Relaxed structures: Fd-3m MgAl2O4(111) on Pnnm RuSb2(010)

2 cells of MgAl2O4(111) on 3 of RuSb2(010), with [1-10] along [100]; the film is strained by +4.5% and −2.7% in the plane and −0.3% along its normal. The learned potential PET-MAD placed the film on the substrate, for up to three pairs of terminations. DFT then relaxed up to 6 Å on each side of the interface, with the rest of the substrate held and the rest of the film rigid, and the same atoms of each slab alone.

The interface (32 Al, 16 Mg, 64 O, 21 Ru and 42 Sb atoms), relaxed in r2SCAN+rVV10:
175
Lattice="0 5.9599 0 -9.6037 0 0 0 0 56" pbc="T T F"
Sb -8.004 4.1 7.272
Sb -4.803 4.1 7.272
Sb -1.602 4.1 7.272
Ru -9.602 5.875 8.41
Ru -6.401 5.875 8.41
Ru -3.2 5.875 8.41
Sb -8 1.877 9.186
Sb -4.799 1.877 9.186
Sb -1.598 1.877 9.186
Sb -6.404 4.862 10.714
Sb -3.203 4.862 10.714
Sb -0.002 4.862 10.714
Ru -8.006 2.97 11.629
Ru -4.805 2.97 11.629
Ru -1.604 2.97 11.629
Sb -6.403 1.085 12.58
Sb -3.201 1.085 12.58
Sb 0 1.085 12.58
Sb -8.003 4.065 14.033
Sb -4.802 4.065 14.033
Sb -1.601 4.065 14.033
Ru -6.403 0 14.981
Ru -3.201 0 14.981
Ru 0 0 14.981
Sb -8.003 1.895 15.929
Sb -4.802 1.895 15.929
Sb -1.601 1.895 15.929
Sb -6.403 4.875 17.381
Sb -3.201 4.875 17.381
Sb 0 4.875 17.381
Ru -8.003 2.98 18.329
Ru -4.802 2.98 18.329
Ru -1.601 2.98 18.329
Sb -6.403 1.085 19.277
Sb -3.201 1.085 19.277
Sb 0 1.085 19.277
Sb -8.003 4.065 20.729
Sb -4.802 4.065 20.729
Sb -1.601 4.065 20.729
Ru -6.403 0 21.677
Ru -3.201 0 21.677
Ru 0 0 21.677
Sb -8.003 1.895 22.625
Sb -4.802 1.895 22.625
Sb -1.601 1.895 22.625
Sb -6.403 4.875 24.078
Sb -3.201 4.875 24.078
Sb 0 4.875 24.078
Ru -1.597 2.997 24.97
Ru -7.999 2.97 25.078
Ru -4.815 2.975 25.055
Sb -3.195 1.102 25.913
Sb -9.595 1.09 25.978
Sb -6.402 1.087 25.999
Sb -1.593 4.158 27.288
Sb -7.985 4.08 27.517
Sb -4.825 4.107 27.504
Ru -9.58 0.007 28.306
Ru -6.442 0.003 28.334
Ru -3.215 5.951 28.291
Sb -1.591 1.931 28.927
Sb -4.811 1.744 29.385
Sb -8.047 1.679 29.812
Al -3.083 5.128 30.57
Mg -6.397 5.024 30.921
O -7.165 0.732 31.605
O -4.65 2.013 31.62
Mg -1.607 2.11 31.554
O -2.401 3.82 31.649
O -2.367 0.374 31.736
O -9.335 2.03 31.678
O -7.082 3.42 31.67
O -4.582 5.04 31.658
O -9.461 5.053 31.765
Al -8.639 3.581 32.637
Al -8.671 0.543 32.716
Al -6.316 2.083 32.672
Al -3.9 3.597 32.749
Al -3.897 0.548 32.774
Al -1.416 5.051 32.775
O -7.885 2.05 33.692
O -3.159 2.075 33.713
O -3.123 5.038 33.744
O -5.379 0.785 33.815
O -5.36 3.334 33.822
O -0.58 3.718 33.821
O -7.986 5.046 33.809
O -0.582 0.384 33.87
Mg -6.178 5.035 34.446
Mg -1.36 2.06 34.508
Al -4.605 2.063 35.055
Al -9.375 5.03 35.061
Mg -7.819 2.052 35.635
Mg -3.016 5.034 35.684
O -8.623 0.377 36.265
O -3.82 0.751 36.266
O -5.996 2.055 36.291
O -3.822 3.357 36.265
O -8.621 3.731 36.266
O -1.194 5.035 36.291
O -1.314 2.055 36.389
O -6.116 5.035 36.389
Al -5.346 0.565 37.368
Al -0.543 0.565 37.37
Al -2.945 2.053 37.37
Al -5.345 3.544 37.37
Al -0.544 3.545 37.368
Al -7.746 5.033 37.37
O -4.575 2.054 38.349
O -9.377 5.034 38.349
O -9.498 2.054 38.447
O -4.696 5.034 38.447
O -6.87 0.378 38.472
O -2.067 0.751 38.474
O -2.068 3.358 38.472
O -6.869 3.731 38.474
Mg -7.69 2.054 39.091
Mg -2.888 5.034 39.091
Al -1.344 2.055 39.689
Al -6.146 5.035 39.689
Mg -4.602 2.054 40.286
Mg -9.404 5.034 40.286
O -5.422 0.377 40.905
O -0.618 0.751 40.905
O -2.795 2.055 40.931
O -0.62 3.357 40.905
O -5.42 3.731 40.905
O -7.597 5.035 40.931
O -7.716 2.055 41.029
O -2.914 5.035 41.029
Al -6.945 0.565 42.009
Al -2.145 0.565 42.008
Al -9.347 2.053 42.01
Al -6.947 3.545 42.008
Al -2.144 3.544 42.009
Al -4.545 5.033 42.01
O -1.374 2.054 42.989
O -6.176 5.034 42.989
O -3.669 0.378 43.112
O -8.47 0.751 43.114
O -6.296 2.054 43.086
O -8.471 3.358 43.112
O -3.668 3.731 43.114
O -1.494 5.034 43.086
Mg -4.476 2.054 43.815
Mg -9.281 5.034 43.758
Al -7.709 2.054 44.328
Al -2.873 5.036 44.335
Mg -1.258 2.057 44.942
Mg -6.174 5.032 44.931
O -2.155 0.397 45.489
O -6.863 0.776 45.482
O -6.861 3.328 45.482
O -2.154 3.717 45.493
O -9.06 2.054 45.551
O -4.36 5.037 45.631
O -9.21 5.032 45.652
O -4.381 2.058 45.857
Al -6.124 2.05 46.574
Al -8.409 0.54 46.718
Al -3.544 0.471 46.656
Al -8.41 3.564 46.718
Al -3.55 3.644 46.656
Al -1.123 5.032 46.803
O -7.59 5.031 47.488
O -7.589 2.053 47.605
O -2.82 5.035 47.613
O -0.338 0.439 47.658
O -0.34 3.665 47.659
O -5.074 0.714 47.943
O -2.816 2.046 47.941
O -5.065 3.405 47.955
Mg -5.956 5.037 48.225
Mg -0.926 2.051 48.271
Al -4.337 2.053 48.711

The strained slab of Fd-3m MgAl2O4(111) alone (32 Al, 16 Mg and 64 O atoms), relaxed in r2SCAN+rVV10:
112
Lattice="0 5.9599 0 -9.6037 0 0 0 0 32" pbc="T T F"
Al -3.179 5.033 7.06
Mg -1.493 2.053 7.401
Mg -6.591 5.032 7.449
O -2.469 0.479 7.626
O -2.467 3.628 7.625
O -4.707 5.031 7.752
O -7.175 0.694 8.013
O -4.709 2.052 8.049
O -7.176 3.411 8.014
O -9.543 5.032 8.075
O -9.511 2.052 8.217
Al -6.382 2.052 8.884
Al -8.689 0.591 8.986
Al -3.96 0.683 9.013
Al -3.962 3.424 9.012
Al -8.689 3.513 8.986
Al -1.332 5.032 9.175
O -3.086 5.033 9.758
O -7.88 2.052 10.044
O -3.123 2.053 10.025
O -8.036 5.032 10.122
O -0.617 0.355 10.218
O -5.334 0.729 10.186
O -5.334 3.377 10.186
O -0.617 3.75 10.219
Mg -1.322 2.052 10.77
Mg -6.235 5.033 10.761
Al -4.624 2.054 11.363
Al -9.369 5.033 11.388
Mg -3.018 5.032 11.892
Mg -7.816 2.052 11.951
O -8.626 0.376 12.577
O -3.822 0.75 12.578
O -5.998 2.054 12.603
O -3.824 3.356 12.577
O -8.624 3.73 12.578
O -1.196 5.034 12.603
O -1.316 2.054 12.701
O -6.118 5.034 12.701
Al -5.348 0.563 13.68
Al -0.545 0.563 13.681
Al -2.947 2.052 13.682
Al -5.347 3.543 13.681
Al -0.546 3.543 13.68
Al -7.749 5.032 13.682
O -4.577 2.052 14.661
O -9.379 5.032 14.661
O -6.872 0.377 14.784
O -2.069 0.75 14.786
O -9.5 2.053 14.759
O -2.071 3.357 14.784
O -6.871 3.73 14.786
O -4.698 5.033 14.759
Mg -7.692 2.053 15.403
Mg -2.891 5.033 15.403
Al -1.346 2.054 16.001
Al -6.148 5.033 16.001
Mg -4.604 2.053 16.598
Mg -9.406 5.033 16.598
O -5.424 0.376 17.216
O -0.621 0.75 17.217
O -2.797 2.054 17.243
O -0.623 3.356 17.216
O -5.422 3.73 17.217
O -7.599 5.034 17.243
O -7.718 2.054 17.341
O -2.917 5.034 17.341
Al -6.948 0.563 18.321
Al -2.147 0.563 18.32
Al -9.349 2.052 18.322
Al -6.949 3.543 18.32
Al -2.146 3.543 18.321
Al -4.547 5.032 18.322
O -1.376 2.052 19.3
O -6.178 5.032 19.3
O -3.671 0.377 19.424
O -8.472 0.75 19.426
O -6.298 2.053 19.398
O -8.473 3.357 19.424
O -3.67 3.73 19.426
O -1.497 5.033 19.398
Mg -4.478 2.053 20.127
Mg -9.283 5.032 20.069
Al -7.712 2.053 20.64
Al -2.875 5.035 20.647
Mg -6.176 5.031 21.243
Mg -1.26 2.056 21.254
O -2.157 0.396 21.801
O -6.865 0.775 21.794
O -6.863 3.327 21.794
O -2.157 3.716 21.805
O -9.062 2.053 21.863
O -4.362 5.035 21.943
O -9.212 5.031 21.964
O -4.383 2.057 22.169
Al -6.126 2.049 22.886
Al -8.411 0.539 23.029
Al -3.546 0.47 22.968
Al -8.412 3.562 23.03
Al -3.552 3.643 22.968
Al -1.126 5.031 23.115
O -7.593 5.03 23.8
O -7.592 2.052 23.917
O -2.822 5.034 23.925
O -0.34 0.438 23.97
O -0.342 3.664 23.971
O -5.077 0.712 24.255
O -2.818 2.044 24.253
O -5.068 3.404 24.267
Mg -5.958 5.036 24.537
Mg -0.928 2.05 24.583
Al -4.34 2.052 25.022
